Relaxed structures from a DFT study of COOH adsorbed on Si-terminated Mo5Si3(110)

They can include metastable forms and reference structures, such as a clean host or a free molecule. Learned potentials proposed many of the starting structures, and made any amorphous part.

A slab (CHMo30O2Si24), relaxed in rev-vdW-DF2 with the first 21 atoms held:
58
Lattice="10.0396 0 0 -0.743 10.012 0 0 0 22.5" pbc="T T F"
Si 9.141 0.834 6
Si 7.344 2.503 6
Si 5.547 4.172 6
Si 3.75 5.84 6
Si 1.953 7.509 6
Si 0.156 9.178 6
Mo 6.842 0.161 7.01
Mo 1.4 1.508 7.01
Mo 3.248 3.498 7.01
Mo 7.846 4.845 7.01
Mo -0.346 6.835 7.01
Mo 4.251 8.183 7.01
Si 4.121 0.834 7.129
Si 0.527 4.172 7.129
Si 6.973 7.509 7.129
Mo 8.93 2.409 8.058
Mo 5.758 2.597 8.058
Mo 5.335 5.746 8.058
Mo 2.164 5.935 8.058
Mo 1.741 9.083 8.058
Mo 8.61 9.272 8.058
Mo 5.001 0.012 9.419
Si 0.778 0.838 9.389
Si 7.47 0.836 9.38
Si 3.863 4.16 9.385
Si 7.224 4.164 9.381
Mo -0.358 4.988 9.419
Mo 7.852 6.685 9.428
Si 0.281 7.511 9.38
Si 3.618 7.513 9.381
Mo 6.086 8.325 9.428
Mo 3.228 1.655 9.45
Mo 1.411 3.342 9.45
Mo 5.727 2.591 10.727
Mo 5.333 5.743 10.713
Mo 2.16 5.903 10.727
Mo 8.594 9.255 10.709
Mo 8.974 2.396 10.756
Mo 1.726 9.126 10.756
Mo 6.816 0.139 11.723
Mo 7.847 4.841 11.734
Mo -0.366 6.808 11.723
Mo 4.247 8.184 11.734
Si 4.158 0.806 11.803
Si 0.497 4.206 11.804
Si 6.963 7.499 11.84
Mo 1.373 1.479 11.893
Mo 3.241 3.49 11.909
Si 7.334 2.49 12.736
Si 1.94 7.498 12.736
Si 9.074 0.766 12.782
Si 5.578 4.18 12.762
Si 3.755 5.871 12.762
Si 0.093 9.106 12.782
C 2.647 2.846 13.876
O 1.783 1.92 13.978
O 3.108 3.334 15.037
H 2.656 2.845 15.765

A slab (CHMo30O2Si24), relaxed in rev-vdW-DF2 with the first 21 atoms held:
58
Lattice="10.0396 0 0 -0.743 10.012 0 0 0 22.5" pbc="T T F"
Si 9.141 0.834 6
Si 7.344 2.503 6
Si 5.547 4.172 6
Si 3.75 5.84 6
Si 1.953 7.509 6
Si 0.156 9.178 6
Mo 6.842 0.161 7.01
Mo 1.4 1.508 7.01
Mo 3.248 3.498 7.01
Mo 7.846 4.845 7.01
Mo -0.346 6.835 7.01
Mo 4.251 8.183 7.01
Si 4.121 0.834 7.129
Si 0.527 4.172 7.129
Si 6.973 7.509 7.129
Mo 8.93 2.409 8.058
Mo 5.758 2.597 8.058
Mo 5.335 5.746 8.058
Mo 2.164 5.935 8.058
Mo 1.741 9.083 8.058
Mo 8.61 9.272 8.058
Mo 4.99 0.017 9.421
Si 0.773 0.828 9.379
Si 7.457 0.841 9.371
Mo 3.235 1.652 9.428
Mo 1.407 3.355 9.422
Si 3.877 4.17 9.381
Si 7.216 4.181 9.381
Mo -0.359 4.995 9.435
Si 0.277 7.499 9.382
Si 3.618 7.51 9.369
Mo 6.079 8.337 9.4
Mo 7.846 6.7 9.53
Mo 8.934 2.415 10.728
Mo 5.741 2.589 10.721
Mo 5.366 5.791 10.73
Mo 2.153 5.931 10.732
Mo 1.729 9.083 10.719
Mo 8.568 9.227 10.726
Mo 6.823 0.178 11.718
Mo 1.403 1.51 11.73
Mo 3.247 3.495 11.732
Mo 4.221 8.194 11.718
Si 4.112 0.837 11.837
Si 0.569 4.139 11.817
Mo 7.879 4.741 11.759
Mo -0.3 6.801 11.846
Si 6.797 7.66 11.927
Si 9.136 0.802 12.74
Si 5.558 4.184 12.748
Si 0.141 9.181 12.736
Si 7.331 2.469 12.784
Si 3.763 5.834 12.753
Si 1.983 7.506 12.791
C 8.492 6.527 13.53
O 7.313 7.146 13.568
O 8.841 6.004 14.713
H 8.115 6.17 15.356

A slab (CHMo30O2Si24), relaxed in rev-vdW-DF2 with the first 21 atoms held:
58
Lattice="10.0396 0 0 -0.743 10.012 0 0 0 22.5" pbc="T T F"
Si 9.141 0.834 6
Si 7.344 2.503 6
Si 5.547 4.172 6
Si 3.75 5.84 6
Si 1.953 7.509 6
Si 0.156 9.178 6
Mo 6.842 0.161 7.01
Mo 1.4 1.508 7.01
Mo 3.248 3.498 7.01
Mo 7.846 4.845 7.01
Mo -0.346 6.835 7.01
Mo 4.251 8.183 7.01
Si 4.121 0.834 7.129
Si 0.527 4.172 7.129
Si 6.973 7.509 7.129
Mo 8.93 2.409 8.058
Mo 5.758 2.597 8.058
Mo 5.335 5.746 8.058
Mo 2.164 5.935 8.058
Mo 1.741 9.083 8.058
Mo 8.61 9.272 8.058
Mo 4.998 0.017 9.427
Si 0.766 0.838 9.374
Si 7.47 0.823 9.377
Mo 3.238 1.656 9.431
Mo 1.408 3.353 9.428
Si 3.863 4.171 9.396
Si 7.211 4.182 9.377
Mo -0.355 4.994 9.43
Mo 7.849 6.692 9.432
Si 0.283 7.506 9.381
Si 3.62 7.502 9.388
Mo 6.084 8.323 9.43
Mo 8.942 2.431 10.718
Mo 5.734 2.573 10.702
Mo 1.754 9.122 10.719
Mo 8.59 9.26 10.73
Mo 5.34 5.754 10.775
Mo 2.142 5.918 10.76
Mo 6.821 0.145 11.738
Mo 1.377 1.487 11.727
Mo 7.887 4.859 11.717
Mo -0.362 6.833 11.736
Mo 4.269 8.252 11.742
Si 4.106 0.856 11.847
Si 0.546 4.162 11.823
Si 6.973 7.509 11.838
Mo 3.241 3.501 11.864
Si 7.336 2.488 12.73
Si 5.611 4.124 12.721
Si 1.94 7.58 12.724
Si 9.135 0.847 12.763
Si 3.723 5.977 12.776
Si 0.139 9.188 12.764
C 3.06 3.971 13.954
O 3.266 5.225 14.329
H 2.556 2.314 14.645
O 2.744 3.213 14.992

A slab (CHMo30O2Si24), relaxed in rev-vdW-DF2 with the first 21 atoms held:
58
Lattice="10.0396 0 0 -0.743 10.012 0 0 0 22.5" pbc="T T F"
Si 9.141 0.834 6
Si 7.344 2.503 6
Si 5.547 4.172 6
Si 3.75 5.84 6
Si 1.953 7.509 6
Si 0.156 9.178 6
Mo 6.842 0.161 7.01
Mo 1.4 1.508 7.01
Mo 3.248 3.498 7.01
Mo 7.846 4.845 7.01
Mo -0.346 6.835 7.01
Mo 4.251 8.183 7.01
Si 4.121 0.834 7.129
Si 0.527 4.172 7.129
Si 6.973 7.509 7.129
Mo 8.93 2.409 8.058
Mo 5.758 2.597 8.058
Mo 5.335 5.746 8.058
Mo 2.164 5.935 8.058
Mo 1.741 9.083 8.058
Mo 8.61 9.272 8.058
Mo 5.023 0.001 9.397
Si 0.783 0.843 9.385
Si 7.476 0.83 9.376
Mo 1.424 3.348 9.436
Si 3.876 4.167 9.372
Si 7.218 4.166 9.382
Mo -0.35 4.986 9.421
Mo 7.859 6.684 9.427
Si 0.281 7.505 9.376
Si 3.64 7.498 9.372
Mo 6.104 8.32 9.421
Mo 3.256 1.642 9.522
Mo 8.945 2.405 10.735
Mo 5.721 2.559 10.741
Mo 5.337 5.735 10.725
Mo 2.171 5.924 10.743
Mo 1.768 9.116 10.705
Mo 8.618 9.269 10.726
Mo 6.889 0.135 11.728
Mo 7.847 4.845 11.728
Mo -0.354 6.827 11.721
Mo 4.274 8.146 11.724
Mo 1.363 1.565 11.806
Mo 3.196 3.59 11.782
Si 0.474 4.221 11.81
Si 6.979 7.501 11.834
Si 4.309 0.669 11.872
Si 1.95 7.544 12.741
Si 0.149 9.162 12.735
Si 9.131 0.831 12.804
Si 7.327 2.499 12.755
Si 5.559 4.172 12.753
Si 3.772 5.876 12.817
C 3.372 1.201 13.457
O 2.68 2.312 13.469
H 3.164 9.731 14.481
O 3.407 0.561 14.616
